Relaxed surfaces of NiMg4Cu4O9 (C2/m)

Miller indices refer to the conventional cell with roughly a = 27.9 Å, b = 4.1 Å, c = 3.1 Å, beta = 93.2°. A slab's termination, or an adsorbate's site, needn't be the most stable one. Unless it was free, the lattice is the bulk crystal's, which may come from another functional.

A (80-1) slab (40 Cu, 40 Mg, 10 Ni and 90 O atoms), relaxed in r2SCAN:
180
Lattice="8.1385 0 0 -2.0336 18.0714 0 0 0 24.9152" pbc="T T F"
O 2.041 16.032 7.299
O 6.11 16.032 7.299
Cu 2.039 17.983 7.299
Cu 6.109 17.983 7.299
O 0.008 18.064 7.297
O 4.077 18.064 7.297
O 0.009 1.897 7.472
Cu 2.042 1.882 7.473
O 4.078 1.897 7.472
Cu 6.111 1.882 7.473
Mg 0.006 16.021 7.534
Mg 4.075 16.021 7.534
Cu 0.005 3.798 7.726
O 2.041 3.823 7.732
Cu 4.074 3.798 7.726
O 6.11 3.823 7.732
O 0.006 13.922 7.696
Mg 2.04 13.927 7.691
O 4.075 13.922 7.696
Mg 6.11 13.927 7.691
O 2.04 11.848 7.916
O 6.109 11.848 7.916
Cu 2.041 5.748 7.985
Cu 6.11 5.748 7.985
Ni 0.005 11.88 7.966
Ni 4.075 11.88 7.966
O 0.005 9.774 8.053
Mg 2.04 9.835 8.105
O 4.074 9.774 8.053
Mg 6.109 9.835 8.105
O 0.005 5.695 8.154
O 4.074 5.695 8.154
O 2.04 7.696 8.167
O 6.109 7.696 8.167
Mg 0.005 7.753 8.209
Mg 4.074 7.753 8.209
O 0.007 16.105 9.63
O 4.076 16.105 9.63
O 2.04 14.1 9.749
O 6.109 14.1 9.749
Cu 2.04 16.046 9.817
Cu 6.109 16.046 9.817
Mg 0.006 14.078 9.88
Mg 4.075 14.078 9.88
Cu 0.006 17.987 9.916
Cu 4.075 17.987 9.916
O 0.005 11.979 10.031
Mg 2.04 11.994 10.019
O 4.074 11.979 10.031
Mg 6.109 11.994 10.019
O 2.041 17.979 9.96
O 6.111 17.979 9.96
Cu 0.004 1.806 10.098
Cu 4.073 1.806 10.098
O 2.039 1.812 10.181
O 6.108 1.812 10.181
Ni 0.005 9.89 10.195
O 2.039 9.865 10.192
Ni 4.074 9.89 10.195
O 6.109 9.865 10.192
Cu 2.038 3.733 10.319
Cu 6.108 3.733 10.319
O 0.004 7.756 10.303
Mg 2.039 7.779 10.343
O 4.074 7.756 10.303
Mg 6.108 7.779 10.343
Mg 0.004 5.683 10.362
Mg 4.073 5.683 10.362
O 0.003 3.666 10.537
O 4.072 3.666 10.537
O 2.039 5.672 10.509
O 6.108 5.672 10.509
O 0.006 14.098 12.005
O 4.076 14.098 12.005
O 2.039 12.09 12.082
O 6.109 12.09 12.082
Mg 0.005 12.073 12.247
Mg 4.074 12.073 12.247
Cu 2.04 14.034 12.223
Cu 6.109 14.034 12.223
O 0.004 9.984 12.326
Mg 2.039 9.984 12.309
O 4.074 9.984 12.326
Mg 6.108 9.984 12.309
O 2.039 15.964 12.331
O 6.108 15.964 12.331
Cu 0.004 15.961 12.405
Cu 4.073 15.961 12.405
Ni 0.004 7.877 12.458
O 2.038 7.877 12.458
Ni 4.073 7.877 12.458
O 6.108 7.877 12.458
Cu 2.039 17.864 12.51
Cu 6.108 17.864 12.51
O 0.003 5.77 12.589
Mg 2.038 5.77 12.606
O 4.073 5.77 12.589
Mg 6.107 5.77 12.606
O 0.004 17.861 12.585
O 4.074 17.861 12.585
Cu 2.037 1.719 12.692
Cu 6.106 1.719 12.692
Mg 0.003 3.68 12.668
Mg 4.072 3.68 12.668
O 2.037 3.663 12.834
O 6.107 3.663 12.834
O 0.001 1.656 12.91
O 4.071 1.656 12.91
O 2.038 10.081 14.407
O 6.108 10.081 14.407
O 0.005 12.087 14.378
O 4.074 12.087 14.378
O 0.003 7.998 14.612
Mg 2.038 7.974 14.572
O 4.073 7.998 14.612
Mg 6.107 7.974 14.572
Mg 0.004 10.07 14.554
Mg 4.073 10.07 14.554
Cu 2.038 12.021 14.597
Cu 6.108 12.021 14.597
Ni 0.003 5.864 14.72
O 2.038 5.889 14.723
Ni 4.072 5.864 14.72
O 6.107 5.889 14.723
O 2.038 13.942 14.734
O 6.107 13.942 14.734
Cu 0.004 13.948 14.817
Cu 4.073 13.948 14.817
O 0.002 3.774 14.884
Mg 2.037 3.76 14.896
O 4.072 3.774 14.884
Mg 6.106 3.76 14.896
Mg 0.002 1.676 15.035
Mg 4.071 1.676 15.035
O 0.002 15.846 14.955
Cu 2.037 15.838 14.999
O 4.071 15.846 14.956
Cu 6.107 15.838 14.999
Cu 0.003 17.78 15.098
Cu 4.072 17.78 15.098
O 2.037 1.654 15.166
O 6.106 1.654 15.166
O 2.036 17.72 15.285
O 6.105 17.72 15.285
Mg 0.003 8.001 16.706
Mg 4.072 8.001 16.706
O 2.037 8.058 16.749
O 6.106 8.058 16.749
Mg 2.037 5.919 16.81
Mg 6.106 5.919 16.81
O 0.003 10.059 16.761
O 4.072 10.059 16.761
Ni 0.002 3.873 16.949
Ni 4.072 3.873 16.949
O 0.003 5.98 16.862
O 4.072 5.98 16.862
Cu 2.036 10.006 16.93
Cu 6.105 10.006 16.93
O 2.037 3.905 16.999
O 6.106 3.905 16.999
O 0.002 1.832 17.219
Mg 2.037 1.826 17.224
O 4.071 1.832 17.219
Mg 6.106 1.826 17.224
O 2.036 11.931 17.183
O 6.105 11.931 17.183
Cu 0.002 11.955 17.189
Cu 4.072 11.955 17.189
O -0.001 13.857 17.443
Cu 2.035 13.871 17.442
O 4.068 13.857 17.443
Cu 6.104 13.871 17.442
Mg 2.037 17.804 17.381
Mg 6.106 17.804 17.381
Cu 0.004 15.842 17.616
O 2.035 15.761 17.618
Cu 4.073 15.842 17.616
O 6.105 15.761 17.618
O 0.003 17.793 17.617
O 4.072 17.793 17.617

A (60-1) slab (32 Cu, 32 Mg, 8 Ni and 72 O atoms), relaxed in r2SCAN with the first 56 atoms held:
144
Lattice="8.1385 0 0 -2.0346 16.2731 0 0 0 24.3404" pbc="T T F"
Cu 2.038 0.385 10.047
Cu 6.107 0.385 10.047
Cu 2.038 14.721 10.126
Cu 6.107 14.721 10.126
O 0.003 14.718 10.174
O 4.072 14.718 10.174
O 0.001 0.342 10.291
O 4.071 0.342 10.291
O 2.038 8.942 10.288
O 6.108 8.942 10.288
Mg 0.004 8.922 10.445
Mg 4.073 8.922 10.445
O 0.003 6.893 10.886
Mg 2.038 6.873 10.875
O 4.073 6.893 10.886
Mg 6.107 6.873 10.875
Ni 0.003 4.825 11.415
O 2.037 4.825 11.415
Ni 4.072 4.825 11.415
O 6.107 4.825 11.415
O 0.002 2.758 11.944
O 4.072 2.758 11.944
Mg 2.037 2.777 11.955
Mg 6.106 2.777 11.955
Mg 0.002 0.728 12.385
Mg 4.071 0.728 12.385
O 2.037 0.708 12.542
O 6.106 0.708 12.542
O 0.004 9.308 12.539
O 4.074 9.308 12.539
Cu 0.003 11.203 12.704
O 2.037 11.205 12.656
Cu 4.072 11.203 12.704
O 6.107 11.205 12.656
Cu 2.037 13.112 12.739
Cu 6.106 13.112 12.739
Cu 0.002 15.05 12.659
Cu 4.072 15.05 12.659
Cu 2.037 9.265 12.784
Cu 6.106 9.265 12.784
O 0.002 13.11 12.787
O 4.071 13.11 12.787
O 2.037 7.334 12.901
O 6.107 7.334 12.901
O 2.035 15.007 12.904
O 6.104 15.007 12.904
Mg 0.003 7.314 13.058
Mg 4.072 7.314 13.058
O 0.002 5.284 13.499
Mg 2.037 5.264 13.488
O 4.072 5.284 13.499
Mg 6.106 5.264 13.488
Ni 0.002 3.217 14.028
O 2.037 3.217 14.028
Ni 4.071 3.217 14.028
O 6.106 3.217 14.028
O 2.039 3.767 7.213
O 6.108 3.767 7.213
O 2.042 14.312 7.217
O 6.111 14.312 7.216
Mg 0.004 3.776 7.281
Mg 4.073 3.776 7.281
O 0.006 12.429 7.31
O 4.075 12.429 7.31
Cu 0.006 14.303 7.265
Cu 4.075 14.303 7.266
Cu 2.039 1.856 7.393
Cu 6.109 1.856 7.393
Cu 2.038 12.36 7.356
Cu 6.107 12.36 7.356
O 0.005 16.22 7.401
Cu 2.038 16.191 7.418
O 4.074 16.22 7.403
Cu 6.107 16.192 7.418
O 0.003 1.833 7.618
O 4.073 1.833 7.618
O 2.039 10.442 7.614
O 6.108 10.442 7.614
Mg 0.004 10.492 7.861
Mg 4.073 10.492 7.861
O 0.004 8.441 8.303
O 4.073 8.441 8.303
Mg 2.038 8.471 8.299
Mg 6.108 8.471 8.299
Ni 0.004 6.515 8.886
O 2.038 6.451 8.852
Ni 4.073 6.515 8.886
O 6.107 6.451 8.852
O 0.003 4.374 9.238
Mg 2.038 4.425 9.241
O 4.073 4.374 9.238
Mg 6.107 4.425 9.241
Mg 0.003 2.301 9.774
Mg 4.072 2.301 9.774
O 2.038 2.329 9.914
O 6.107 2.329 9.914
O 0.005 10.908 9.922
O 4.074 10.909 9.922
Cu 0.003 12.818 9.982
O 2.038 12.822 10.014
Cu 4.073 12.818 9.982
O 6.108 12.822 10.013
Cu 2.038 10.887 10.144
Cu 6.107 10.887 10.144
Mg 2.036 1.148 14.532
Mg 6.106 1.148 14.532
O 0.002 1.161 14.518
O 4.071 1.161 14.517
Mg 2.036 15.32 15.14
Mg 6.105 15.32 15.14
O 0.002 7.64 15.243
O 4.072 7.64 15.243
O 0.001 15.32 15.24
O 4.071 15.32 15.24
Cu 0.003 13.366 15.294
Cu 4.072 13.366 15.294
Cu 2.036 7.62 15.445
Cu 6.105 7.62 15.445
Cu 0.002 9.548 15.397
O 2.035 9.523 15.412
Cu 4.071 9.548 15.398
O 6.104 9.523 15.411
O 2.034 13.302 15.366
O 6.103 13.302 15.366
O -0.001 11.43 15.474
Cu 2.035 11.44 15.454
O 4.068 11.43 15.474
Cu 6.104 11.44 15.454
Mg 0.002 5.647 15.566
Mg 4.071 5.647 15.566
O 2.036 5.7 15.587
O 6.106 5.7 15.587
Mg 2.036 3.646 16.046
Mg 6.106 3.646 16.046
O 0.002 3.726 16.095
O 4.071 3.726 16.095
Ni 0.001 1.683 16.519
O 2.036 1.728 16.547
Ni 4.071 1.683 16.519
O 6.106 1.728 16.547
Mg 0.001 16.1 17.115
Mg 4.071 16.1 17.115
O 2.036 16.072 17.153
O 6.105 16.072 17.153
